Relaxed point defects in V2O5 (P21/m)

Each is one defect in a periodic cell, named by the atoms that it adds and removes. Nearby atoms may have rearranged, and its site needn't be the most stable one. Unless it was free, the lattice is the bulk crystal's, which may come from another functional.

Co in place of one V atom (CoO60V23, charge -1, atomic moments summing to 0.9 μB), loosely relaxed in r2SCAN+rVV10:
84
Lattice="6.223 3.5368 7.026 6.2993 3.5368 -7.0592 0 10.6105 0" pbc="T T T"
O 6.531 4.427 -5.665
O 6.493 8.005 -5.676
O 6.518 11.444 -5.684
O 4.675 2.628 -4.912
O 4.663 6.217 -4.914
O 4.641 9.724 -4.885
V 7.501 7.963 -4.28
V 7.523 11.492 -4.266
Co 7.347 4.422 -4.051
O 7.176 6.249 -3.772
O 7.181 13.203 -3.781
O 7.179 9.729 -3.73
O 5.53 4.421 -3.365
O 5.359 7.969 -3.285
O 5.353 11.485 -3.294
V 5.097 6.218 -2.864
V 5.086 13.233 -2.867
V 5.053 9.727 -2.818
O 3.537 2.699 -2.32
O 3.544 6.142 -2.33
O 9.773 6.191 -2.332
O 3.507 9.725 -2.268
O 9.77 9.722 -2.307
O 9.778 13.263 -2.318
O 7.92 11.487 -2.153
O 7.897 15.03 -2.209
O 7.911 7.967 -2.15
V 1.651 6.2 -1.559
V 7.908 6.209 -1.583
V 7.902 13.246 -1.583
V 1.632 2.66 -1.545
V 1.626 9.711 -1.526
V 7.885 9.725 -1.542
O 6.056 6.173 -1.414
O 6.035 9.737 -1.379
O 6.051 13.267 -1.421
O 8.316 6.174 -0.051
O 10.582 7.954 -0.066
O 2.031 2.698 -0.011
O 4.259 4.403 -0.021
O 2.07 6.188 -0.03
O 4.265 7.967 -0.015
O 2.012 9.69 0.011
O 8.301 9.718 -0.012
O 10.484 11.496 -0.048
O 8.296 13.289 -0.047
O 10.49 15.026 -0.036
O 4.065 11.498 0.07
O 6.501 4.432 1.378
O 6.519 7.936 1.372
O 6.389 11.506 1.382
V 4.636 4.416 1.519
V 4.665 7.961 1.521
V 11 7.958 1.469
V 10.835 11.494 1.499
V 10.894 15.028 1.498
V 4.312 11.495 1.641
O 4.647 6.187 2.139
O 4.642 9.698 2.149
O 4.631 2.683 2.152
O 2.756 4.444 2.238
O 2.771 7.937 2.249
O 8.966 11.514 2.199
O 9.059 7.96 2.257
O 9.018 15.017 2.265
O 2.672 11.495 2.358
V 7.39 11.498 2.722
V 7.469 4.417 2.81
V 7.513 7.961 2.798
O 7.178 6.191 3.294
O 7.153 9.719 3.274
O 7.133 13.27 3.3
O 5.354 4.431 3.748
O 5.335 7.95 3.737
O 5.319 11.494 3.724
V 5.021 6.193 4.209
V 5.034 9.714 4.203
V 5.033 13.271 4.201
O 7.877 7.963 4.861
O 7.883 11.49 4.886
O 7.881 15.032 4.904
O 6.009 6.206 5.642
O 6.017 9.724 5.634
O 5.999 13.247 5.645

Co in place of one V atom (CoO60V23, charge +1, atomic moments summing to 2.7 μB), loosely relaxed in r2SCAN+rVV10:
84
Lattice="6.223 3.5368 7.026 6.2993 3.5368 -7.0592 0 10.6105 0" pbc="T T T"
O 6.526 7.961 -5.692
O 6.52 11.496 -5.688
O 6.545 4.419 -5.617
O 4.692 2.661 -4.923
O 4.696 6.181 -4.926
O 4.655 9.726 -4.92
V 7.51 7.966 -4.26
V 7.504 11.488 -4.26
Co 7.336 4.421 -4.06
O 7.184 9.726 -3.765
O 7.155 6.223 -3.724
O 7.155 13.229 -3.72
O 5.495 4.42 -3.338
O 5.367 7.964 -3.309
O 5.366 11.488 -3.309
V 5.091 6.219 -2.827
V 5.06 9.726 -2.812
V 5.088 13.231 -2.823
O 3.525 2.691 -2.315
O 3.528 6.143 -2.323
O 9.764 6.182 -2.308
O 3.511 9.729 -2.275
O 9.769 9.722 -2.314
O 9.766 13.271 -2.305
O 7.907 7.963 -2.157
O 7.909 11.487 -2.151
O 7.888 15.032 -2.17
V 7.9 6.211 -1.551
V 1.637 2.652 -1.542
V 1.644 6.188 -1.546
V 1.63 9.734 -1.529
V 7.904 9.725 -1.536
V 7.904 13.243 -1.55
O 6.039 6.194 -1.381
O 6.043 9.727 -1.388
O 6.038 13.253 -1.381
O 10.494 11.508 -0.05
O 10.494 15.018 -0.052
O 2.024 2.634 -0.005
O 4.227 4.41 -0.028
O 2.048 6.188 -0.015
O 8.307 6.192 -0.019
O 4.22 7.965 -0.027
O 10.565 7.953 -0.038
O 8.317 9.715 -0.007
O 2.013 9.757 0.009
O 4.189 11.496 0.022
O 8.305 13.277 -0.018
O 6.507 11.494 1.334
O 6.481 4.394 1.355
O 6.471 7.989 1.36
V 4.635 4.418 1.502
V 4.622 7.962 1.504
V 10.841 7.957 1.522
V 4.706 11.495 1.522
V 10.904 11.507 1.478
V 10.891 15.018 1.479
O 4.575 2.633 2.14
O 4.618 6.19 2.106
O 4.57 9.748 2.14
O 9.024 15.056 2.243
O 2.756 4.416 2.259
O 2.751 7.964 2.259
O 9.007 7.961 2.251
O 9.03 11.471 2.251
O 2.588 11.496 2.395
V 7.472 4.421 2.786
V 7.45 7.959 2.794
V 7.487 11.494 2.805
O 7.138 6.19 3.253
O 7.144 9.733 3.269
O 7.163 13.258 3.262
O 5.337 4.416 3.714
O 5.332 7.962 3.714
O 5.339 11.497 3.709
V 5.019 6.188 4.197
V 5.018 9.726 4.211
V 5.013 13.265 4.202
O 7.854 7.956 4.864
O 7.884 11.494 4.87
O 7.873 15.035 4.862
O 6.003 6.188 5.624
O 6.008 9.731 5.632
O 6.005 13.258 5.628

Co in place of one V atom (CoO60V23, charge +3, atomic moments summing to 1 μB), loosely relaxed in r2SCAN+rVV10:
84
Lattice="6.223 3.5368 7.026 6.2993 3.5368 -7.0592 0 10.6105 0" pbc="T T T"
O 6.54 7.926 -5.652
O 6.501 11.527 -5.645
O 4.725 2.682 -4.854
O 4.745 6.156 -4.859
O 4.671 9.728 -4.915
V 7.527 7.973 -4.235
V 7.476 11.479 -4.236
Co 7.3 4.424 -3.738
O 7.151 6.197 -3.707
O 7.182 9.723 -3.75
O 7.144 13.261 -3.706
O 5.49 4.422 -3.375
O 5.366 7.965 -3.259
O 5.382 11.484 -3.251
V 5.073 6.253 -2.799
V 5.06 9.723 -2.771
V 5.08 13.2 -2.799
O 3.517 2.706 -2.323
O 3.517 6.13 -2.305
O 9.701 6.135 -2.31
O 3.505 9.732 -2.273
O 9.738 9.726 -2.314
O 9.703 13.315 -2.317
O 7.903 7.969 -2.137
O 7.895 11.482 -2.114
O 7.855 15.034 -2.051
V 1.606 2.673 -1.583
V 1.597 6.178 -1.556
V 1.603 9.718 -1.587
V 7.927 6.294 -1.457
V 7.913 9.724 -1.493
V 7.937 13.164 -1.453
O 6.073 6.136 -1.363
O 6.052 9.71 -1.35
O 6.078 13.332 -1.364
O 2.023 2.732 -0.057
O 4.138 7.932 -0.068
O 1.988 9.657 -0.052
O 4.211 4.417 -0.045
O 1.978 6.176 -0.022
O 8.352 9.697 0.024
O 4.247 11.516 -0.044
O 10.524 11.487 -0.031
O 10.475 15.037 -0.03
O 8.332 6.318 0.069
O 10.744 7.951 0.117
O 8.341 13.172 0.073
O 6.481 4.405 1.339
O 6.381 7.996 1.321
O 6.585 11.473 1.283
O 1.401 0.893 1.446
V 4.814 11.491 1.441
V 4.628 4.413 1.479
V 4.513 7.96 1.468
V 10.913 11.498 1.499
V 10.849 15.025 1.503
V 10.581 7.957 1.693
O 4.573 2.613 2.099
O 4.58 6.192 2.085
O 4.528 9.766 2.084
O 8.87 7.973 2.167
O 2.477 11.507 2.162
O 9.023 15.089 2.248
O 2.761 4.41 2.276
O 2.72 7.965 2.278
O 9.075 11.435 2.28
V 7.458 4.425 2.771
V 7.278 7.971 2.768
V 7.522 11.494 2.799
O 7.078 6.197 3.234
O 7.085 9.736 3.239
O 7.174 13.249 3.216
O 5.291 4.401 3.693
O 5.306 7.976 3.685
O 5.287 11.497 3.653
V 4.985 6.176 4.178
V 4.968 9.749 4.181
V 4.957 13.254 4.169
O 7.807 7.968 4.833
O 7.868 11.48 4.818
O 7.843 15.036 4.84
O 5.973 6.193 5.595
O 5.954 9.757 5.594
O 5.971 13.229 5.565

Ti in place of one V atom (O60TiV23, charge +1), loosely relaxed in r2SCAN+rVV10:
84
Lattice="6.223 3.5368 7.026 6.2993 3.5368 -7.0592 0 10.6105 0" pbc="T T T"
O 6.506 7.989 -5.636
O 6.477 11.461 -5.637
O 4.69 2.656 -4.878
O 4.704 6.182 -4.878
O 4.62 9.721 -4.889
V 7.504 7.98 -4.211
V 7.456 11.466 -4.212
Ti 7.423 4.422 -3.953
O 7.152 6.263 -3.722
O 7.135 9.722 -3.693
O 7.142 13.189 -3.72
O 5.435 4.421 -3.493
O 5.323 7.964 -3.251
O 5.336 11.482 -3.249
V 5.067 6.229 -2.815
V 5.043 9.718 -2.762
V 5.066 13.221 -2.82
O 3.505 2.711 -2.329
O 3.511 6.134 -2.306
O 9.745 6.242 -2.32
O 3.485 9.72 -2.269
O 9.737 9.723 -2.285
O 9.737 13.21 -2.327
O 7.879 7.97 -2.108
O 7.867 11.483 -2.09
O 8.018 15.033 -2.061
V 1.609 2.69 -1.572
V 1.599 6.189 -1.568
V 1.597 9.697 -1.577
V 7.926 6.229 -1.489
V 7.872 9.728 -1.482
V 7.916 13.229 -1.482
O 6.056 6.097 -1.396
O 6.046 13.366 -1.396
O 6.012 9.714 -1.323
O 2.05 2.85 -0.064
O 4.145 7.911 -0.058
O 2.002 9.528 -0.059
O 4.21 11.526 -0.073
O 4.228 4.451 -0.031
O 1.984 6.19 -0.032
O 8.334 6.28 0.038
O 8.316 9.704 0.037
O 10.507 11.502 -0.035
O 10.461 15.012 -0.027
O 10.836 7.959 0.146
O 8.294 13.206 0.053
O 6.383 7.904 1.326
O 6.484 11.498 1.32
O 6.495 4.47 1.364
O 1.656 11.497 1.35
V 4.615 4.435 1.503
V 4.496 7.949 1.485
V 4.637 11.503 1.453
V 10.89 11.509 1.499
V 10.848 15.007 1.507
V 10.576 7.957 1.711
O 4.659 2.683 2.087
O 4.58 6.19 2.14
O 8.854 7.976 2.133
O 4.609 9.7 2.059
O 9.017 11.449 2.237
O 2.812 11.523 2.221
O 2.746 4.431 2.295
O 2.706 7.933 2.295
O 9.012 15.065 2.274
V 7.446 4.425 2.795
V 7.278 7.955 2.765
V 7.462 11.493 2.757
O 7.065 9.729 3.216
O 7.143 13.258 3.245
O 7.124 6.198 3.287
O 5.338 4.426 3.73
O 5.335 7.955 3.7
O 5.236 11.495 3.661
V 4.984 6.179 4.213
V 4.985 9.733 4.17
V 4.991 13.265 4.171
O 7.814 7.987 4.824
O 7.852 11.469 4.793
O 7.851 15.033 4.913
O 5.978 6.218 5.631
O 5.961 9.756 5.594
O 5.968 13.209 5.595

Ti in place of one V atom (O60TiV23, charge +3), loosely relaxed in r2SCAN+rVV10:
84
Lattice="6.223 3.5368 7.026 6.2993 3.5368 -7.0592 0 10.6105 0" pbc="T T T"
O 6.51 8.017 -5.667
O 6.47 11.442 -5.667
O 4.687 2.657 -4.858
O 4.724 6.173 -4.871
O 4.606 9.725 -4.883
V 7.524 8.005 -4.259
V 7.462 11.437 -4.261
O 7.274 6.238 -3.859
Ti 7.397 4.413 -3.823
O 7.246 13.202 -3.839
O 7.121 9.72 -3.705
O 5.462 4.418 -3.474
O 5.336 7.957 -3.261
O 5.352 11.486 -3.252
V 5.018 6.245 -2.838
V 5.032 9.721 -2.753
V 5.018 13.205 -2.828
O 3.477 2.691 -2.283
O 3.476 6.132 -2.3
O 9.741 6.218 -2.284
O 9.734 9.722 -2.328
O 9.728 13.238 -2.295
O 3.481 9.742 -2.215
O 7.879 7.965 -2.15
O 7.866 11.478 -2.116
O 7.971 15.034 -2.079
V 1.573 2.687 -1.524
V 1.586 6.184 -1.515
V 7.913 6.272 -1.478
V 1.582 9.731 -1.525
V 7.88 9.723 -1.501
V 7.915 13.18 -1.47
O 6.059 6.114 -1.448
O 6.059 13.356 -1.445
O 6.021 9.699 -1.335
O 4.131 7.931 -0.064
O 4.328 11.533 -0.077
O 1.939 2.788 0.04
O 4.217 4.424 -0.045
O 1.987 6.177 0.013
O 8.338 9.696 0.012
O 10.482 11.505 -0.027
O 10.429 15.012 -0.028
O 8.287 6.327 0.055
O 10.795 7.944 0.135
O 1.911 9.691 0.09
O 8.281 13.162 0.064
O 1.827 11.452 1.036
O 6.385 8.005 1.342
O 6.581 11.478 1.34
O 6.486 4.392 1.354
V 4.79 11.496 1.441
V 4.617 4.422 1.484
V 4.496 7.954 1.475
V 10.897 11.513 1.498
V 10.834 15.001 1.5
V 10.571 7.952 1.704
O 2.708 11.471 1.988
O 4.577 2.631 2.108
O 4.634 6.194 2.092
O 4.536 9.748 2.085
O 8.861 7.985 2.171
O 2.77 4.5 2.259
O 2.721 7.877 2.262
O 9.056 11.433 2.316
O 8.999 15.079 2.274
V 7.437 4.427 2.791
V 7.271 7.972 2.783
V 7.509 11.495 2.835
O 7.098 6.2 3.273
O 7.085 9.738 3.295
O 7.165 13.25 3.288
O 5.325 4.411 3.707
O 5.327 7.97 3.706
O 5.26 11.498 3.69
V 4.982 6.178 4.182
V 4.982 9.741 4.211
V 4.977 13.264 4.184
O 7.801 7.956 4.886
O 7.858 11.513 4.892
O 7.819 15.029 4.909
O 5.963 6.194 5.621
O 5.957 9.757 5.641
O 5.981 13.237 5.61

Ti in place of one V atom (O60TiV23, atomic moments summing to 0.8 μB), loosely relaxed in r2SCAN+rVV10:
84
Lattice="6.223 3.5368 7.026 6.2993 3.5368 -7.0592 0 10.6105 0" pbc="T T T"
O 6.45 4.434 -5.781
O 6.511 7.989 -5.667
O 6.518 11.465 -5.669
O 4.653 2.638 -4.929
O 4.649 6.202 -4.931
O 4.646 9.726 -4.898
Ti 7.512 4.422 -4.237
V 7.51 7.972 -4.239
V 7.516 11.484 -4.238
O 7.181 6.241 -3.783
O 7.181 9.727 -3.753
O 7.183 13.211 -3.784
O 5.389 4.42 -3.349
O 5.354 7.961 -3.308
O 5.352 11.488 -3.305
V 5.054 6.186 -2.861
V 5.052 13.262 -2.859
V 5.038 9.724 -2.83
O 3.509 2.666 -2.295
O 3.51 6.18 -2.299
O 9.768 6.186 -2.327
O 3.494 9.722 -2.273
O 9.767 9.726 -2.298
O 9.772 13.26 -2.319
O 7.904 7.964 -2.155
O 7.904 11.49 -2.158
O 7.918 15.032 -2.144
V 1.63 2.656 -1.518
V 1.636 6.195 -1.526
V 7.897 6.192 -1.548
V 1.621 9.726 -1.514
V 7.884 9.729 -1.535
V 7.897 13.264 -1.548
O 6.045 6.176 -1.429
O 6.035 9.72 -1.402
O 6.046 13.274 -1.429
O 10.411 7.951 -0.07
O 4.255 11.502 -0.064
O 2.03 2.663 0.016
O 4.245 4.426 -0.022
O 2.036 6.192 0.008
O 8.286 6.198 -0.012
O 4.247 7.944 -0.021
O 2.015 9.72 0.022
O 8.277 9.74 0
O 10.485 11.498 -0.038
O 8.286 13.255 -0.012
O 10.485 15.022 -0.036
O 6.495 4.441 1.385
O 6.497 7.942 1.385
V 10.918 7.954 1.436
O 6.481 11.498 1.392
V 4.631 4.428 1.515
V 4.641 7.947 1.513
V 4.562 11.5 1.49
V 10.875 11.498 1.498
V 10.889 15.026 1.497
O 4.667 2.672 2.111
O 4.634 6.189 2.144
O 4.669 9.711 2.109
O 2.874 11.487 2.236
O 2.766 4.427 2.273
O 2.773 7.954 2.277
O 9.028 7.959 2.283
O 9.014 11.507 2.266
O 9.017 15.027 2.272
V 7.47 4.421 2.822
V 7.485 7.959 2.825
V 7.456 11.498 2.802
O 7.16 6.191 3.295
O 7.16 9.724 3.283
O 7.15 13.271 3.291
O 5.342 4.424 3.741
O 5.337 7.956 3.739
O 5.35 11.494 3.734
V 5.017 6.189 4.219
V 5.027 9.726 4.207
V 5.025 13.26 4.205
O 7.866 7.96 4.893
O 7.862 11.497 4.898
O 7.867 15.035 4.901
O 6.004 9.724 5.642
O 5.994 13.263 5.647
O 6.004 6.193 5.652

Ti in place of one V atom (O60TiV23, charge +2, atomic moments summing to 0.9 μB), loosely relaxed in r2SCAN+rVV10:
84
Lattice="6.223 3.5368 7.026 6.2993 3.5368 -7.0592 0 10.6105 0" pbc="T T T"
O 6.518 7.997 -5.654
O 6.475 11.459 -5.658
O 4.696 2.662 -4.867
O 4.725 6.172 -4.873
O 4.618 9.725 -4.898
V 7.519 7.995 -4.234
V 7.455 11.455 -4.242
Ti 7.375 4.423 -3.814
O 7.197 6.254 -3.774
O 7.184 13.202 -3.773
O 7.136 9.724 -3.706
O 5.435 4.421 -3.45
O 5.335 7.966 -3.266
O 5.351 11.482 -3.258
V 5.042 6.246 -2.819
V 5.044 9.72 -2.764
V 5.045 13.207 -2.819
O 3.492 2.699 -2.315
O 3.492 6.138 -2.304
O 9.733 6.227 -2.299
O 3.486 9.727 -2.265
O 9.73 9.722 -2.315
O 9.723 13.228 -2.312
O 7.878 7.97 -2.127
O 7.867 11.48 -2.103
O 7.982 15.035 -2.024
V 1.592 2.688 -1.569
V 1.584 6.183 -1.55
V 1.597 9.709 -1.575
V 7.924 6.262 -1.465
V 7.881 9.726 -1.491
V 7.92 13.194 -1.459
O 6.056 6.128 -1.412
O 6.052 13.34 -1.411
O 6.019 9.708 -1.333
O 4.141 7.913 -0.07
O 4.249 11.531 -0.061
O 2.002 2.821 -0.046
O 4.225 4.433 -0.041
O 1.981 6.183 -0.019
O 1.976 9.575 -0.043
O 8.332 9.699 0.025
O 10.5 11.499 -0.031
O 10.441 15.016 -0.029
O 8.309 6.323 0.066
O 10.788 7.951 0.132
O 8.295 13.164 0.074
O 6.493 4.433 1.349
O 6.382 7.961 1.326
O 6.552 11.477 1.312
O 1.745 11.505 1.36
V 4.755 11.497 1.442
V 4.626 4.424 1.488
V 4.496 7.951 1.471
V 10.904 11.507 1.497
V 10.839 15.008 1.502
V 10.571 7.955 1.703
O 4.625 2.65 2.093
O 4.601 6.191 2.102
O 4.567 9.731 2.066
O 8.861 7.983 2.156
O 2.778 11.52 2.216
O 2.762 4.454 2.28
O 2.711 7.915 2.275
O 9.052 11.43 2.281
O 9.008 15.08 2.271
V 7.442 4.425 2.788
V 7.269 7.964 2.77
V 7.501 11.489 2.797
O 7.065 9.732 3.243
O 7.156 13.248 3.238
O 7.096 6.2 3.263
O 5.328 4.417 3.706
O 5.322 7.964 3.69
O 5.248 11.494 3.667
V 4.98 6.177 4.191
V 4.975 9.736 4.183
V 4.977 13.264 4.176
O 7.803 7.976 4.834
O 7.849 11.473 4.817
O 7.834 15.035 4.893
O 5.961 6.21 5.614
O 5.949 9.752 5.609
O 5.968 13.219 5.587

Mn in place of one V atom (MnO60V23, charge +2), loosely relaxed in r2SCAN+rVV10:
84
Lattice="6.223 3.5368 7.026 6.2993 3.5368 -7.0592 0 10.6105 0" pbc="T T T"
O 6.549 4.429 -5.667
O 6.563 7.943 -5.673
O 6.548 11.503 -5.687
O 4.656 2.654 -4.93
O 4.662 6.191 -4.905
O 4.667 9.723 -4.927
V 7.519 11.506 -4.25
V 7.521 4.422 -4.22
V 7.531 7.947 -4.224
O 7.221 9.725 -3.775
O 7.188 13.259 -3.751
O 7.189 6.194 -3.737
O 5.38 4.416 -3.306
O 5.379 7.964 -3.315
O 5.386 11.492 -3.347
V 5.056 9.731 -2.854
V 5.055 13.257 -2.853
V 5.058 6.188 -2.836
O 3.489 2.629 -2.33
O 3.496 6.184 -2.303
O 3.496 9.749 -2.318
O 9.773 9.723 -2.312
O 9.771 13.258 -2.25
O 9.771 6.193 -2.246
O 7.906 11.494 -2.171
O 7.893 7.963 -2.143
O 7.887 15.026 -2.124
V 1.651 2.649 -1.564
V 1.668 6.161 -1.522
V 7.873 6.191 -1.515
V 7.879 9.736 -1.542
V 1.663 9.766 -1.53
V 7.872 13.254 -1.526
O 6.016 6.195 -1.392
O 6.015 9.761 -1.406
O 6.004 13.217 -1.398
O 4.2 4.388 -0.051
O 4.196 7.96 -0.057
O 2.07 2.601 -0.038
O 2.057 6.142 0.01
O 8.253 6.201 0.023
O 10.517 7.974 -0.043
O 2.103 9.841 -0.01
O 8.271 9.767 -0.007
O 10.511 11.478 -0.029
O 8.248 13.217 0.013
O 10.5 15.026 -0.046
O 4.209 11.51 0.166
O 6.437 4.332 1.331
O 6.433 8.055 1.336
O 6.411 11.491 1.378
V 4.602 4.425 1.476
V 4.593 7.933 1.473
V 10.926 7.962 1.487
V 10.95 11.488 1.492
V 10.914 15.032 1.481
Mn 4.751 11.49 1.619
O 4.619 6.185 2.044
O 4.608 9.824 2.148
O 8.988 7.969 2.225
O 4.614 13.169 2.16
O 8.991 15.025 2.223
O 2.793 4.358 2.287
O 2.786 8.024 2.262
O 2.777 11.499 2.324
O 9.002 11.494 2.275
V 7.449 4.429 2.756
V 7.447 7.956 2.758
V 7.527 11.495 2.944
O 7.107 6.191 3.194
O 7.11 13.24 3.244
O 7.108 9.75 3.255
O 5.302 4.403 3.69
O 5.296 7.974 3.687
O 5.297 11.495 3.711
V 5.011 6.189 4.194
V 5.014 9.714 4.263
V 5.011 13.273 4.26
O 7.847 7.957 4.846
O 7.835 15.03 4.82
O 7.881 11.498 4.887
O 6.009 6.19 5.602
O 6.02 9.738 5.657
O 6.028 13.248 5.657

Mn in place of one V atom (MnO60V23, charge -1, atomic moments summing to 1 μB), loosely relaxed in r2SCAN+rVV10:
84
Lattice="6.223 3.5368 7.026 6.2993 3.5368 -7.0592 0 10.6105 0" pbc="T T T"
O 6.52 4.422 -5.681
O 6.52 7.959 -5.675
O 6.522 11.492 -5.678
O 4.665 2.652 -4.924
O 4.662 6.191 -4.925
O 4.66 9.724 -4.925
V 7.505 4.421 -4.25
V 7.499 7.958 -4.244
V 7.5 11.495 -4.245
O 7.19 6.189 -3.767
O 7.18 9.726 -3.761
O 7.193 13.263 -3.769
O 5.372 4.419 -3.324
O 5.372 7.957 -3.32
O 5.376 11.495 -3.326
V 5.058 6.187 -2.848
V 5.062 9.727 -2.847
V 5.053 13.262 -2.847
O 3.503 2.645 -2.297
O 3.507 6.186 -2.303
O 9.765 6.19 -2.303
O 3.51 9.734 -2.301
O 9.763 9.724 -2.314
O 9.765 13.261 -2.301
O 7.893 7.958 -2.161
O 7.896 11.495 -2.164
O 7.899 15.03 -2.167
V 7.891 6.188 -1.552
V 7.888 9.727 -1.552
V 7.889 13.263 -1.553
V 1.626 2.652 -1.533
V 1.642 6.194 -1.542
V 1.642 9.723 -1.543
O 6.035 6.185 -1.413
O 6.032 9.732 -1.407
O 6.032 13.26 -1.414
O 10.497 11.494 -0.051
O 2.039 2.646 0
O 4.239 4.395 -0.015
O 2.043 6.202 -0.008
O 8.285 6.187 -0.016
O 4.244 7.981 -0.015
O 10.488 7.954 -0.045
O 2.048 9.725 -0.009
O 8.288 9.728 -0.017
O 8.281 13.266 -0.016
O 10.487 15.03 -0.044
O 4.238 11.493 0.095
O 6.487 4.425 1.379
O 6.489 7.955 1.381
O 6.453 11.494 1.375
V 4.626 4.412 1.522
V 4.627 7.967 1.523
V 10.888 7.958 1.489
V 10.88 11.495 1.488
V 10.886 15.031 1.491
Mn 4.619 11.495 1.641
O 4.64 2.649 2.149
O 4.63 6.189 2.125
O 4.641 9.73 2.15
O 8.999 11.495 2.221
O 2.754 4.424 2.275
O 2.756 7.955 2.274
O 9.023 7.957 2.258
O 2.753 11.495 2.254
O 9.022 15.034 2.257
V 7.471 4.42 2.804
V 7.472 7.959 2.806
V 7.451 11.495 2.782
O 7.149 6.19 3.293
O 7.152 9.722 3.286
O 7.151 13.268 3.283
O 5.326 4.418 3.731
O 5.325 7.96 3.732
O 5.312 11.495 3.692
V 5.015 6.188 4.203
V 5.017 9.718 4.214
V 5.018 13.269 4.214
O 7.857 7.959 4.889
O 7.868 11.496 4.865
O 7.855 15.029 4.884
O 5.996 6.188 5.639
O 6.003 9.749 5.636
O 6.003 13.24 5.637

Zr in place of one V atom (O60V23Zr, charge -1), loosely relaxed in r2SCAN+rVV10:
84
Lattice="6.223 3.5368 7.026 6.2993 3.5368 -7.0592 0 10.6105 0" pbc="T T T"
O 6.308 4.424 -6.014
O 6.522 8.01 -5.667
O 6.524 11.439 -5.667
O 4.631 6.204 -4.956
O 4.639 2.634 -4.949
O 4.646 9.729 -4.878
Zr 7.521 4.42 -4.418
V 7.521 11.457 -4.25
V 7.516 7.994 -4.247
O 7.144 6.293 -3.758
O 7.145 13.156 -3.762
O 7.179 9.725 -3.723
O 5.384 4.42 -3.394
O 5.317 7.963 -3.303
O 5.315 11.486 -3.291
V 5.046 6.184 -2.866
V 5.046 13.264 -2.86
V 5.012 9.723 -2.817
O 9.767 6.172 -2.368
O 9.775 13.27 -2.362
O 3.506 2.682 -2.282
O 3.502 6.164 -2.297
O 9.766 9.734 -2.29
O 3.477 9.721 -2.237
O 7.924 15.03 -2.162
O 7.911 7.966 -2.135
O 7.905 11.489 -2.145
V 7.882 6.183 -1.563
V 7.892 13.269 -1.562
V 1.615 2.654 -1.494
V 1.625 6.195 -1.508
V 1.599 9.733 -1.484
V 7.87 9.731 -1.526
O 6.026 6.16 -1.429
O 6.022 9.709 -1.397
O 6.038 13.304 -1.429
O 10.214 7.948 -0.103
O 4.361 11.502 -0.122
O 2.015 2.63 0.048
O 4.259 4.427 -0.01
O 8.268 6.148 -0.028
O 2.035 6.192 0.024
O 4.262 7.944 -0.011
O 8.25 9.766 0.012
O 10.475 11.517 -0.024
O 8.293 13.267 -0.03
O 10.483 15.014 -0.027
O 1.98 9.757 0.062
O 6.524 4.482 1.395
O 6.531 7.888 1.391
V 10.828 7.955 1.362
V 4.662 11.493 1.439
O 6.573 11.509 1.385
V 4.649 4.423 1.528
V 4.661 7.953 1.525
V 10.88 11.494 1.51
V 10.883 15.03 1.508
O 4.761 9.69 2.088
O 4.752 13.299 2.091
O 4.643 6.188 2.169
O 3.05 11.494 2.164
O 2.776 4.422 2.277
O 9.02 7.945 2.324
O 2.781 7.958 2.275
O 9.042 11.519 2.317
O 9.021 15.025 2.289
V 7.472 4.43 2.832
V 7.47 7.95 2.839
V 7.48 11.503 2.827
O 7.176 9.722 3.313
O 7.166 13.277 3.324
O 7.168 6.186 3.358
O 5.389 11.495 3.727
O 5.344 4.425 3.754
O 5.349 7.954 3.752
V 5.017 6.188 4.23
V 5.041 9.732 4.189
V 5.031 13.255 4.183
O 7.854 7.958 4.939
O 7.864 11.501 4.939
O 7.865 15.034 4.935
O 5.991 9.732 5.648
O 5.99 6.19 5.677
O 5.975 13.259 5.65

Zr in place of one V atom (O60V23Zr, charge +1), loosely relaxed in r2SCAN+rVV10:
84
Lattice="6.223 3.5368 7.026 6.2993 3.5368 -7.0592 0 10.6105 0" pbc="T T T"
O 6.525 7.973 -5.582
O 6.495 11.474 -5.578
O 4.714 2.65 -4.802
O 4.72 6.189 -4.796
O 4.631 9.723 -4.848
V 7.527 7.974 -4.16
V 7.475 11.473 -4.149
O 7.177 9.721 -3.656
Zr 7.925 15.032 -3.741
O 7.15 6.275 -3.615
O 7.138 13.18 -3.613
O 5.497 4.425 -3.388
O 5.324 7.971 -3.22
O 5.346 11.472 -3.201
V 5.092 13.237 -2.761
V 5.084 6.222 -2.749
V 5.031 9.713 -2.732
O 9.579 5.919 -2.585
O 9.581 13.522 -2.572
O 3.508 2.729 -2.326
O 3.507 6.136 -2.278
O 9.748 9.737 -2.269
O 3.465 9.701 -2.247
O 7.976 7.969 -2.082
O 7.937 11.483 -2.035
V 1.598 2.683 -1.599
O 7.81 4.432 -1.62
V 1.563 6.188 -1.615
V 1.543 9.689 -1.622
V 7.888 9.719 -1.442
O 6.024 6.256 -1.274
V 7.877 6.274 -1.349
O 6.042 9.676 -1.302
V 7.877 13.194 -1.333
O 6.024 13.254 -1.279
O 4.355 11.487 -0.31
O 2.055 2.858 -0.098
O 4.214 4.494 -0.061
O 1.882 6.189 -0.066
O 4.103 7.893 -0.065
O 1.907 9.514 -0.096
O 10.557 11.488 0.009
O 10.497 15.029 0.017
O 8.439 6.428 0.119
O 8.35 9.677 0.073
O 10.97 7.961 0.246
O 8.375 13.088 0.161
V 4.666 11.496 1.241
O 6.528 11.478 1.239
O 1.472 0.893 1.257
O 6.487 4.492 1.346
O 6.389 7.892 1.316
V 4.606 4.441 1.472
V 4.495 7.949 1.467
V 10.916 11.502 1.552
V 10.875 15.015 1.554
O 2.823 11.538 1.735
V 10.668 7.96 1.803
O 4.679 2.663 1.974
O 4.622 9.72 1.961
O 4.563 6.19 2.131
O 8.899 7.974 2.179
O 2.753 4.395 2.296
O 2.713 7.973 2.317
O 9.026 11.434 2.257
O 9.012 15.087 2.271
V 7.308 7.957 2.742
V 7.449 11.49 2.708
V 7.447 4.431 2.773
O 7.056 9.719 3.178
O 7.141 13.265 3.196
O 7.081 6.193 3.279
O 5.296 11.492 3.524
O 5.22 4.39 3.706
O 5.242 7.987 3.673
V 4.925 9.771 4.076
V 4.918 13.219 4.063
V 4.969 6.183 4.184
O 7.771 7.992 4.799
O 7.808 11.465 4.763
O 7.818 15.022 4.887
O 5.869 9.787 5.497
O 5.867 13.18 5.488
O 5.97 6.215 5.599
